Relaxed structures from a DFT study of Mo(N(CH3)2)4 adsorbed on Mo(110) precovered with 9.1 NH per nm²

They can include metastable forms and reference structures, such as a clean host or a free molecule. Learned potentials proposed many of the starting structures, and made any amorphous part.

A slab (C8H40Mo101N20), relaxed in rev-vdW-DF2 with the first 50 atoms held:
169
Lattice="13.6343 0 0 -4.5448 12.8545 0 0 0 27.5" pbc="T T F"
Mo 0 0 6
Mo 2.727 0 6
Mo 5.454 0 6
Mo 8.181 0 6
Mo 10.907 0 6
Mo -0.909 2.571 6
Mo 1.818 2.571 6
Mo 4.545 2.571 6
Mo 7.272 2.571 6
Mo 9.998 2.571 6
Mo -1.818 5.142 6
Mo 0.909 5.142 6
Mo 3.636 5.142 6
Mo 6.363 5.142 6
Mo 9.089 5.142 6
Mo -2.727 7.713 6
Mo 0 7.713 6
Mo 2.727 7.713 6
Mo 5.454 7.713 6
Mo 8.181 7.713 6
Mo -3.636 10.284 6
Mo -0.909 10.284 6
Mo 1.818 10.284 6
Mo 4.545 10.284 6
Mo 7.272 10.284 6
Mo 0.909 1.286 8.226
Mo 3.636 1.286 8.226
Mo 6.363 1.286 8.226
Mo 9.089 1.286 8.226
Mo 11.816 1.286 8.226
Mo 0 3.856 8.226
Mo 2.727 3.856 8.226
Mo 5.454 3.856 8.226
Mo 8.181 3.856 8.226
Mo 10.907 3.856 8.226
Mo -0.909 6.427 8.226
Mo 1.818 6.427 8.226
Mo 4.545 6.427 8.226
Mo 7.272 6.427 8.226
Mo 9.999 6.427 8.226
Mo -1.818 8.998 8.226
Mo 0.909 8.998 8.226
Mo 3.636 8.998 8.226
Mo 6.363 8.998 8.226
Mo 9.089 8.998 8.226
Mo -2.727 11.569 8.226
Mo 0 11.569 8.226
Mo 2.727 11.569 8.226
Mo 5.454 11.569 8.226
Mo 8.181 11.569 8.226
Mo 10.896 0.066 10.435
Mo 4.564 2.48 10.428
Mo -0.902 2.606 10.42
Mo 0.925 5.118 10.434
Mo 3.649 5.061 10.435
Mo 2.754 7.626 10.434
Mo -0.913 10.221 10.447
Mo 1.834 10.184 10.446
Mo 4.568 10.272 10.442
Mo 0.922 12.761 10.429
Mo 3.662 12.822 10.432
Mo 0.002 0.004 10.452
Mo 1.817 2.544 10.459
Mo 7.316 2.57 10.492
Mo 10.017 2.653 10.477
Mo 6.389 5.144 10.453
Mo -1.814 5.2 10.461
Mo 9.076 5.225 10.492
Mo -0.012 7.683 10.471
Mo 5.491 7.714 10.456
Mo 8.185 7.784 10.47
Mo 10.863 7.762 10.469
Mo -3.616 10.259 10.454
Mo 7.273 10.359 10.462
Mo -1.822 12.799 10.454
Mo 6.515 0.832 12.649
Mo -0.999 6.525 12.59
Mo -2.636 11.614 12.615
Mo 8.217 11.672 12.599
Mo 3.742 1.155 12.747
Mo 1 1.354 12.667
Mo 11.939 1.374 12.671
Mo 8.992 1.7 12.726
Mo 5.515 3.442 12.655
Mo 2.8 3.729 12.75
Mo -0.021 3.919 12.723
Mo 10.855 3.913 12.687
Mo 4.622 5.992 12.673
Mo 1.822 6.326 12.738
Mo 7.189 6.735 12.688
Mo 3.767 8.566 12.657
Mo 0.994 8.954 12.694
Mo 6.293 9.314 12.665
Mo 2.922 11.168 12.657
Mo 0.15 11.484 12.667
Mo 5.444 11.96 12.705
Mo 8.072 4.183 12.767
Mo 9.947 6.584 12.819
Mo 9.124 9.134 12.82
Mo -1.807 9.094 12.892
N 7.103 2.506 13.692
N 5.452 7.662 13.712
N 4.595 10.256 13.713
N 6.322 5.099 13.753
N 3.697 12.839 13.759
N 12.186 2.989 13.947
N 0.277 5.582 13.927
N 5.063 0.197 13.975
N 2.2 0.326 13.956
N 4.112 2.77 14.009
N 1.283 2.95 13.961
N 9.488 3.3 14.042
N 3.154 5.368 13.993
N 2.274 7.958 13.952
N 1.437 10.528 13.954
N 6.944 12.666 13.982
H 7.175 2.501 14.72
H 5.385 7.678 14.743
H 4.555 10.249 14.745
H 6.24 5.126 14.782
H 3.659 12.813 14.791
H 0.396 5.457 14.94
H 5.121 0.147 14.999
H 2.25 0.395 14.98
H 4.139 2.745 15.036
H 1.325 2.883 14.986
H 12.257 2.945 14.972
H 3.163 5.329 15.021
H -0.099 7.394 14.997
H 2.348 7.95 14.977
N 8.812 9.724 14.965
H 6.749 10.118 14.981
H 1.494 10.52 14.979
H -1.239 11.248 15.045
H 6.931 12.764 15.006
H 9.589 3.152 15.055
N 10.046 6.324 15.07
Mo 10.392 8.354 15.15
N -1.288 9.13 15.137
H -3.351 11.239 15.172
H -1.558 5.761 15.28
H 8.625 11.816 15.304
H 7.976 6.658 15.442
H 7.178 8.436 15.419
H 8.485 4.961 15.451
C 7.478 9.483 15.531
C 9.297 10.983 15.569
H 10.907 4.51 15.727
C -0.359 8.15 15.74
C 11.116 5.591 15.774
C 8.786 5.98 15.752
C -1.132 10.451 15.795
H 0.571 8.656 16.053
H -0.129 10.536 16.244
H -0.775 7.645 16.628
H 7.419 9.771 16.596
H -1.863 10.62 16.598
H 9.345 10.887 16.671
H 11.163 5.902 16.834
H 8.908 6.014 16.847
N 10.308 8.478 17.264
H 8.24 7.976 17.381
H -1.334 8.999 17.849
C 9.07 8.307 18.009
C -2.329 8.831 18.264
H 8.758 9.248 18.518
H 9.193 7.552 18.816
H -2.617 9.755 18.815
H -2.24 8.033 19.032

A slab (C8H40Mo101N20), relaxed in rev-vdW-DF2 with the first 50 atoms held:
169
Lattice="13.6343 0 0 -4.5448 12.8545 0 0 0 27.5" pbc="T T F"
Mo 0 0 6
Mo 2.727 0 6
Mo 5.454 0 6
Mo 8.181 0 6
Mo 10.907 0 6
Mo -0.909 2.571 6
Mo 1.818 2.571 6
Mo 4.545 2.571 6
Mo 7.272 2.571 6
Mo 9.998 2.571 6
Mo -1.818 5.142 6
Mo 0.909 5.142 6
Mo 3.636 5.142 6
Mo 6.363 5.142 6
Mo 9.089 5.142 6
Mo -2.727 7.713 6
Mo 0 7.713 6
Mo 2.727 7.713 6
Mo 5.454 7.713 6
Mo 8.181 7.713 6
Mo -3.636 10.284 6
Mo -0.909 10.284 6
Mo 1.818 10.284 6
Mo 4.545 10.284 6
Mo 7.272 10.284 6
Mo 0.909 1.286 8.226
Mo 3.636 1.286 8.226
Mo 6.363 1.286 8.226
Mo 9.089 1.286 8.226
Mo 11.816 1.286 8.226
Mo 0 3.856 8.226
Mo 2.727 3.856 8.226
Mo 5.454 3.856 8.226
Mo 8.181 3.856 8.226
Mo 10.907 3.856 8.226
Mo -0.909 6.427 8.226
Mo 1.818 6.427 8.226
Mo 4.545 6.427 8.226
Mo 7.272 6.427 8.226
Mo 9.999 6.427 8.226
Mo -1.818 8.998 8.226
Mo 0.909 8.998 8.226
Mo 3.636 8.998 8.226
Mo 6.363 8.998 8.226
Mo 9.089 8.998 8.226
Mo -2.727 11.569 8.226
Mo 0 11.569 8.226
Mo 2.727 11.569 8.226
Mo 5.454 11.569 8.226
Mo 8.181 11.569 8.226
Mo -0.879 2.601 10.414
Mo 4.56 2.557 10.448
Mo 3.638 5.137 10.448
Mo 9.125 5.137 10.435
Mo 0.918 5.15 10.437
Mo 2.728 7.69 10.444
Mo 8.233 7.687 10.448
Mo 4.554 10.234 10.426
Mo -0.923 10.262 10.443
Mo 7.324 10.263 10.442
Mo -4.526 12.833 10.442
Mo 6.402 12.83 10.408
Mo 7.313 2.537 10.47
Mo 1.825 2.584 10.457
Mo 10.048 2.56 10.483
Mo 6.391 5.12 10.451
Mo -1.817 5.181 10.47
Mo -0.022 7.717 10.472
Mo 5.486 7.685 10.457
Mo 10.861 7.749 10.458
Mo -3.614 10.252 10.464
Mo 1.813 10.261 10.47
Mo -1.826 12.839 10.459
Mo 0.925 12.837 10.467
Mo 3.688 12.816 10.472
Mo 12.066 1.342 12.624
Mo 7.356 6.216 12.629
Mo -1.033 6.553 12.582
Mo 6.435 8.769 12.61
Mo 5.539 11.248 12.63
Mo 8.139 11.634 12.59
Mo -2.647 11.653 12.618
Mo 9.309 1.041 12.723
Mo 6.51 1.193 12.748
Mo 3.724 1.338 12.734
Mo 1.007 1.409 12.668
Mo 5.488 3.744 12.736
Mo 8.191 3.665 12.663
Mo 10.85 3.794 12.68
Mo 2.773 3.898 12.741
Mo -0.026 3.967 12.721
Mo 4.571 6.296 12.725
Mo 1.781 6.489 12.733
Mo 3.694 8.892 12.707
Mo 0.931 9.122 12.67
Mo 2.864 11.507 12.741
Mo 0.088 11.664 12.652
Mo 9.937 6.412 12.826
Mo 9.104 9.021 12.807
Mo -1.85 9.106 12.89
N 6.434 12.787 13.779
N 2.199 0.367 13.942
N 9.529 2.786 13.915
N 12.228 2.947 13.933
N 1.291 3.02 13.945
N 5.954 5.414 13.939
N 0.257 5.648 13.909
N 5.042 7.953 13.911
N 2.177 8.135 13.937
N 1.322 10.705 13.932
N 7.841 0.278 13.991
N 5.017 0.389 13.957
N 6.821 2.836 13.969
N 4.05 2.952 14.003
N 3.088 5.548 13.986
N 4.154 10.518 13.977
H 6.42 12.788 14.809
H 9.575 2.686 14.937
H 0.413 5.533 14.918
H 5.06 7.904 14.937
N 8.748 9.551 14.944
H 7.864 0.238 15.018
H 5.091 0.315 14.979
H 2.322 0.428 14.96
H 6.903 2.783 14.99
H 4.114 2.912 15.027
H 12.306 2.86 14.953
H 1.366 2.959 14.968
H 5.964 5.325 14.963
H 3.137 5.516 15.012
H -0.098 7.463 15.003
H 2.289 8.137 14.958
H 4.176 10.475 15.003
H 1.42 10.699 14.954
H -1.337 11.252 14.999
N 10.048 6.173 15.062
Mo 10.365 8.23 15.14
N -1.37 9.139 15.124
H 6.667 9.79 15.066
H -3.633 11.273 15.063
H 8.259 11.599 15.21
H -1.528 5.721 15.297
H 8.582 4.689 15.361
H 7.953 6.342 15.412
H 7.227 8.133 15.398
C 9.067 10.887 15.483
C 7.461 9.19 15.56
H 10.997 4.386 15.656
C 8.804 5.714 15.708
C -0.396 8.21 15.738
C 11.146 5.474 15.757
C -1.301 10.472 15.774
H 0.507 8.764 16.048
H -0.356 10.581 16.331
H -2.123 10.646 16.483
H -0.795 7.697 16.63
H 7.447 9.424 16.639
H 9.135 10.859 16.59
H 8.91 5.709 16.806
H 11.153 5.74 16.831
N 10.311 8.363 17.25
H 8.311 7.637 17.384
H -1.399 9.11 17.817
C 9.114 8.033 18.01
C -2.371 8.849 18.237
H 8.713 8.917 18.557
H 9.337 7.269 18.786
H -2.758 9.749 18.766
H -2.197 8.083 19.023

A slab (C8H40Mo101N20), relaxed in rev-vdW-DF2 with the first 50 atoms held:
169
Lattice="13.6343 0 0 -4.5448 12.8545 0 0 0 27.5" pbc="T T F"
Mo 0 0 6
Mo 2.727 0 6
Mo 5.454 0 6
Mo 8.181 0 6
Mo 10.907 0 6
Mo -0.909 2.571 6
Mo 1.818 2.571 6
Mo 4.545 2.571 6
Mo 7.272 2.571 6
Mo 9.998 2.571 6
Mo -1.818 5.142 6
Mo 0.909 5.142 6
Mo 3.636 5.142 6
Mo 6.363 5.142 6
Mo 9.089 5.142 6
Mo -2.727 7.713 6
Mo 0 7.713 6
Mo 2.727 7.713 6
Mo 5.454 7.713 6
Mo 8.181 7.713 6
Mo -3.636 10.284 6
Mo -0.909 10.284 6
Mo 1.818 10.284 6
Mo 4.545 10.284 6
Mo 7.272 10.284 6
Mo 0.909 1.286 8.226
Mo 3.636 1.286 8.226
Mo 6.363 1.286 8.226
Mo 9.089 1.286 8.226
Mo 11.816 1.286 8.226
Mo 0 3.856 8.226
Mo 2.727 3.856 8.226
Mo 5.454 3.856 8.226
Mo 8.181 3.856 8.226
Mo 10.907 3.856 8.226
Mo -0.909 6.427 8.226
Mo 1.818 6.427 8.226
Mo 4.545 6.427 8.226
Mo 7.272 6.427 8.226
Mo 9.999 6.427 8.226
Mo -1.818 8.998 8.226
Mo 0.909 8.998 8.226
Mo 3.636 8.998 8.226
Mo 6.363 8.998 8.226
Mo 9.089 8.998 8.226
Mo -2.727 11.569 8.226
Mo 0 11.569 8.226
Mo 2.727 11.569 8.226
Mo 5.454 11.569 8.226
Mo 8.181 11.569 8.226
Mo 5.44 0.033 10.433
Mo 2.711 0.082 10.436
Mo 1.797 2.66 10.425
Mo 9.097 5.082 10.443
Mo 0.891 5.233 10.422
Mo 11.78 5.17 10.431
Mo 8.173 7.668 10.442
Mo -0.022 7.814 10.44
Mo 2.722 7.781 10.443
Mo 9.964 10.301 10.449
Mo -0.94 10.373 10.43
Mo 13.606 0.001 10.452
Mo 10.006 2.484 10.475
Mo 4.538 2.602 10.452
Mo 7.263 2.555 10.461
Mo 12.678 2.576 10.487
Mo 6.364 5.146 10.475
Mo 3.63 5.194 10.455
Mo 5.435 7.728 10.473
Mo 10.863 7.732 10.452
Mo 4.588 10.232 10.475
Mo 7.263 10.211 10.473
Mo 1.827 10.315 10.468
Mo 3.63 12.802 10.453
Mo 6.376 12.769 10.48
Mo -0.169 4.31 12.642
Mo 7.204 6.274 12.623
Mo 4.364 6.435 12.632
Mo -1.962 9.438 12.649
Mo 2.809 11.48 12.585
Mo 6.356 1.232 12.718
Mo 9.151 1.155 12.676
Mo 0.845 1.707 12.656
Mo 8.137 3.706 12.653
Mo 5.338 3.839 12.721
Mo 2.596 3.996 12.748
Mo 10.018 6.036 12.699
Mo 1.651 6.519 12.666
Mo -1.099 6.846 12.653
Mo 9.122 8.645 12.685
Mo 0.812 9.054 12.687
Mo 8.26 11.273 12.672
Mo -0.016 11.676 12.73
Mo -2.811 12.012 12.669
Mo 11.92 0.989 12.755
Mo 3.573 1.442 12.751
Mo 10.922 3.495 12.76
Mo 6.334 8.845 12.834
Mo 5.503 11.416 12.828
Mo 3.622 8.915 12.901
N 0.024 0.048 13.75
N -0.727 2.638 13.699
N 11.773 5.176 13.749
N 10.855 7.74 13.698
N -3.649 10.329 13.686
N 7.835 2.074 13.911
N 6.874 4.681 13.9
N -0.469 10.049 13.947
N 1.529 12.414 13.92
N 10.491 1.857 14.023
N 5.074 2.201 13.985
N 2.244 2.383 14.01
N 4.082 4.857 13.97
N 1.267 4.956 13.973
N 0.378 7.484 13.952
N -1.342 12.643 13.981
H -0.796 2.641 14.727
H -2.73 7.72 14.73
H -3.578 10.32 14.716
H 0.098 0.025 14.779
H -1.813 5.21 14.779
H 7.758 2.199 14.927
H 6.773 4.617 14.918
H 1.407 12.538 14.933
H 10.338 1.982 15.033
H 5.043 2.229 15.012
H 2.222 2.414 15.036
H 4.041 4.812 14.997
H 1.214 5.019 14.997
H 3.033 6.771 15.004
H 0.308 7.476 14.977
N 6.684 8.393 15.011
H -0.537 10.056 14.972
H 1.894 10.595 15.016
H -1.352 12.685 15.008
H 8.764 8.151 15.056
N 3.122 8.884 15.134
N 5.377 11.729 15.083
H 5.497 6.636 15.207
Mo 5.054 9.696 15.168
H 3.329 12.227 15.288
H 11.437 0.295 15.445
H 8.218 9.827 15.371
H 7.456 11.477 15.472
H 7.234 6.439 15.561
C 7.991 8.775 15.561
H 9 0.658 15.746
C 6.366 7.112 15.674
C 2.153 9.822 15.741
C 3.03 7.551 15.779
C 6.622 12.129 15.762
C 4.281 12.425 15.786
H 1.228 9.281 16.007
H 2.096 7.465 16.359
H 3.862 7.354 16.471
H 8.066 8.564 16.642
H 2.534 10.304 16.657
H 6.187 7.272 16.754
H 4.241 12.107 16.845
H 6.495 12.114 16.857
N 5.098 9.58 17.287
H 7.125 10.221 17.453
H 3.138 8.914 17.833
C 6.306 9.828 18.06
C 4.118 9.123 18.262
H 6.672 8.905 18.566
H 4.459 8.195 18.776
H 6.116 10.563 18.872
H 3.977 9.88 19.063

A slab (C8H40Mo101N20, net moment 0.1 μB), relaxed in rev-vdW-DF2 with the first 50 atoms held:
169
Lattice="13.6343 0 0 -4.5448 12.8545 0 0 0 27.5" pbc="T T F"
Mo 0 0 6
Mo 2.727 0 6
Mo 5.454 0 6
Mo 8.181 0 6
Mo 10.907 0 6
Mo -0.909 2.571 6
Mo 1.818 2.571 6
Mo 4.545 2.571 6
Mo 7.272 2.571 6
Mo 9.998 2.571 6
Mo -1.818 5.142 6
Mo 0.909 5.142 6
Mo 3.636 5.142 6
Mo 6.363 5.142 6
Mo 9.089 5.142 6
Mo -2.727 7.713 6
Mo 0 7.713 6
Mo 2.727 7.713 6
Mo 5.454 7.713 6
Mo 8.181 7.713 6
Mo -3.636 10.284 6
Mo -0.909 10.284 6
Mo 1.818 10.284 6
Mo 4.545 10.284 6
Mo 7.272 10.284 6
Mo 0.909 1.286 8.226
Mo 3.636 1.286 8.226
Mo 6.363 1.286 8.226
Mo 9.089 1.286 8.226
Mo 11.816 1.286 8.226
Mo 0 3.856 8.226
Mo 2.727 3.856 8.226
Mo 5.454 3.856 8.226
Mo 8.181 3.856 8.226
Mo 10.907 3.856 8.226
Mo -0.909 6.427 8.226
Mo 1.818 6.427 8.226
Mo 4.545 6.427 8.226
Mo 7.272 6.427 8.226
Mo 9.999 6.427 8.226
Mo -1.818 8.998 8.226
Mo 0.909 8.998 8.226
Mo 3.636 8.998 8.226
Mo 6.363 8.998 8.226
Mo 9.089 8.998 8.226
Mo -2.727 11.569 8.226
Mo 0 11.569 8.226
Mo 2.727 11.569 8.226
Mo 5.454 11.569 8.226
Mo 8.181 11.569 8.226
Mo 1.738 2.557 10.443
Mo 4.494 2.564 10.426
Mo 8.262 7.721 10.448
Mo -3.615 10.282 10.409
Mo 4.599 10.29 10.425
Mo 7.325 10.286 10.448
Mo -1.838 12.84 10.408
Mo 6.321 12.848 10.439
Mo 8.136 -0.001 10.454
Mo 9.911 2.54 10.465
Mo 12.635 2.55 10.467
Mo 7.187 2.558 10.467
Mo -1.809 5.139 10.456
Mo 0.896 5.147 10.454
Mo 3.633 5.13 10.47
Mo 6.373 5.149 10.461
Mo 9.093 5.147 10.477
Mo -2.648 7.721 10.453
Mo 0.083 7.734 10.463
Mo 2.816 7.749 10.46
Mo 5.543 7.733 10.462
Mo -0.902 10.286 10.455
Mo 1.847 10.306 10.462
Mo 0.862 12.843 10.476
Mo 9.078 12.839 10.483
Mo 2.337 3.872 12.645
Mo -1.76 9.022 12.624
Mo 2.827 11.546 12.596
Mo 0.042 11.603 12.649
Mo 5.469 11.559 12.554
Mo 8.107 11.568 12.603
Mo 0.885 1.292 12.679
Mo 3.489 1.332 12.677
Mo 9.046 1.285 12.737
Mo 11.795 1.267 12.749
Mo -0.358 3.803 12.699
Mo 5.056 3.804 12.696
Mo 7.763 3.795 12.717
Mo 10.51 3.8 12.693
Mo 10.39 6.42 12.666
Mo -0.554 6.482 12.705
Mo 2.211 6.49 12.687
Mo 4.957 6.452 12.696
Mo 7.696 6.457 12.704
Mo 0.938 8.993 12.719
Mo 3.689 9 12.735
Mo 6.433 8.971 12.726
Mo 9.213 8.996 12.709
Mo -2.702 11.539 12.689
Mo 6.244 1.281 12.794
N 9.101 5.114 13.745
N 11.814 5.12 13.742
N 0.91 5.171 13.734
N 3.623 5.16 13.726
N 6.36 5.14 13.76
N 9.463 10.694 13.923
N 1.497 12.348 13.942
N 2.25 0.29 13.984
N 7.684 2.147 14.03
N -0.415 2.175 14.009
N 4.799 2.204 14.03
N 10.436 2.171 13.994
N -0.5 8.145 13.994
N 2.294 8.118 13.988
N 5.05 8.097 13.996
N 7.839 8.106 14.002
H 3.582 5.144 14.758
H 6.349 5.138 14.792
H 9.137 5.126 14.777
H 11.791 5.118 14.774
H 0.935 5.161 14.766
H 2.28 0.268 15.008
H -0.48 2.192 15.032
H 10.374 2.218 15.019
H 2.32 8.065 15.014
H 5.101 8.072 15.021
H 7.827 8.134 15.028
H -0.472 8.189 15.019
H 9.499 10.663 14.953
H 1.499 12.303 14.967
H 7.691 2.143 15.058
H 4.745 2.193 15.056
H 10.431 8.401 15.53
H -1.719 10.47 15.599
H 7.436 10.297 15.906
H -4.283 12.746 16.115
C 10.281 8.554 16.62
H 6.08 9.344 16.566
H 6.003 11.124 16.567
C 6.684 10.262 16.709
C -1.942 10.514 16.685
H 12.755 1.058 16.831
H 0.883 1.363 16.918
H 9.291 8.154 16.889
C 0.109 0.57 16.968
N -3.271 9.972 16.965
H -1.886 11.566 17.005
H -2.579 7.961 17.152
H -1.15 9.945 17.213
N 7.312 10.266 18.027
N -4.37 12.706 18.234
Mo 9.17 10.766 18.288
H 5.639 11.174 18.989
H 5.69 9.394 19.077
C 6.319 10.306 19.094
H 12.482 1.183 19.243
C -0.154 0.716 19.36
H 0.583 1.538 19.45
H 8.56 8.43 20.023
N 9.76 10.163 20.037
H 6.81 10.365 20.075
H 13.489 0.143 20.297
H -2.449 11.698 20.282
H 10.233 8.158 20.598
C 9.385 8.87 20.6
H -1.864 10.073 20.749
C -2.742 10.747 20.749
H 9.051 8.98 21.65
H -3.002 10.948 21.807

A slab (H16Mo100N16), relaxed in rev-vdW-DF2 with the first 50 atoms held:
132
Lattice="13.6343 0 0 -4.5448 12.8545 0 0 0 27.5" pbc="T T F"
Mo 0 0 6
Mo 2.727 0 6
Mo 5.454 0 6
Mo 8.181 0 6
Mo 10.907 0 6
Mo -0.909 2.571 6
Mo 1.818 2.571 6
Mo 4.545 2.571 6
Mo 7.272 2.571 6
Mo 9.998 2.571 6
Mo -1.818 5.142 6
Mo 0.909 5.142 6
Mo 3.636 5.142 6
Mo 6.363 5.142 6
Mo 9.089 5.142 6
Mo -2.727 7.713 6
Mo 0 7.713 6
Mo 2.727 7.713 6
Mo 5.454 7.713 6
Mo 8.181 7.713 6
Mo -3.636 10.284 6
Mo -0.909 10.284 6
Mo 1.818 10.284 6
Mo 4.545 10.284 6
Mo 7.272 10.284 6
Mo 0.909 1.286 8.226
Mo 3.636 1.286 8.226
Mo 6.363 1.286 8.226
Mo 9.089 1.286 8.226
Mo 11.816 1.286 8.226
Mo 0 3.856 8.226
Mo 2.727 3.856 8.226
Mo 5.454 3.856 8.226
Mo 8.181 3.856 8.226
Mo 10.907 3.856 8.226
Mo -0.909 6.427 8.226
Mo 1.818 6.427 8.226
Mo 4.545 6.427 8.226
Mo 7.272 6.427 8.226
Mo 9.999 6.427 8.226
Mo -1.818 8.998 8.226
Mo 0.909 8.998 8.226
Mo 3.636 8.998 8.226
Mo 6.363 8.998 8.226
Mo 9.089 8.998 8.226
Mo -2.727 11.569 8.226
Mo 0 11.569 8.226
Mo 2.727 11.569 8.226
Mo 5.454 11.569 8.226
Mo 8.181 11.569 8.226
Mo -0.877 2.6 10.43
Mo 9.122 5.142 10.433
Mo -1.792 5.162 10.448
Mo 8.206 7.711 10.426
Mo 10.899 7.727 10.423
Mo 4.553 10.23 10.441
Mo -0.925 10.272 10.437
Mo 7.306 10.277 10.442
Mo 9.991 10.276 10.427
Mo -4.528 12.839 10.45
Mo 6.404 12.834 10.422
Mo 7.314 2.539 10.475
Mo 1.827 2.581 10.465
Mo 4.561 2.557 10.454
Mo 10.049 2.56 10.49
Mo 0.923 5.147 10.452
Mo 3.64 5.138 10.461
Mo 6.387 5.126 10.451
Mo 0.004 7.694 10.452
Mo 2.727 7.687 10.463
Mo 5.483 7.686 10.468
Mo 1.81 10.254 10.483
Mo -1.829 12.843 10.46
Mo 0.92 12.832 10.473
Mo 3.686 12.814 10.479
Mo 7.354 6.227 12.649
Mo 9.955 6.399 12.579
Mo -1.024 6.546 12.591
Mo 9.113 8.991 12.582
Mo -1.827 9.09 12.564
Mo 5.554 11.254 12.645
Mo 8.161 11.579 12.634
Mo 9.318 1.039 12.743
Mo 3.725 1.334 12.74
Mo 12.075 1.333 12.654
Mo 1.013 1.399 12.689
Mo 5.49 3.744 12.744
Mo 8.194 3.677 12.685
Mo 10.853 3.821 12.696
Mo 6.484 8.776 12.657
Mo 3.702 8.882 12.741
Mo 0.898 9.107 12.702
Mo -2.674 11.636 12.661
Mo 0.061 11.652 12.692
Mo 6.511 1.191 12.751
Mo 2.766 3.904 12.76
Mo -0.024 3.974 12.753
Mo 4.583 6.302 12.752
Mo 1.773 6.493 12.768
Mo 2.857 11.497 12.752
N 6.462 12.769 13.803
N 9.532 2.789 13.922
N 0.213 5.68 13.947
N 5.092 7.972 13.944
N 2.22 0.334 13.953
N 7.838 0.274 13.993
N 5.022 0.387 13.964
N 6.825 2.829 13.972
N 4.052 2.949 14.009
N 1.292 3.011 13.965
N 12.214 2.962 13.95
N 5.979 5.404 13.952
N 3.094 5.551 14.006
N 2.16 8.144 13.972
N 4.163 10.52 13.98
N 1.312 10.698 13.955
H 6.468 12.75 14.831
H 9.582 2.742 14.946
H 7.861 0.238 15.02
H 2.337 0.323 14.971
H 5.088 0.309 14.985
H 6.921 2.79 14.992
H 1.367 2.941 14.986
H 4.126 2.901 15.031
H 12.244 2.908 14.975
H 6.049 5.339 14.974
H 3.147 5.513 15.031
H 0.23 5.682 14.973
H 5.15 7.926 14.967
H 2.219 8.159 14.997
H 4.22 10.481 15.004
H 1.392 10.676 14.978
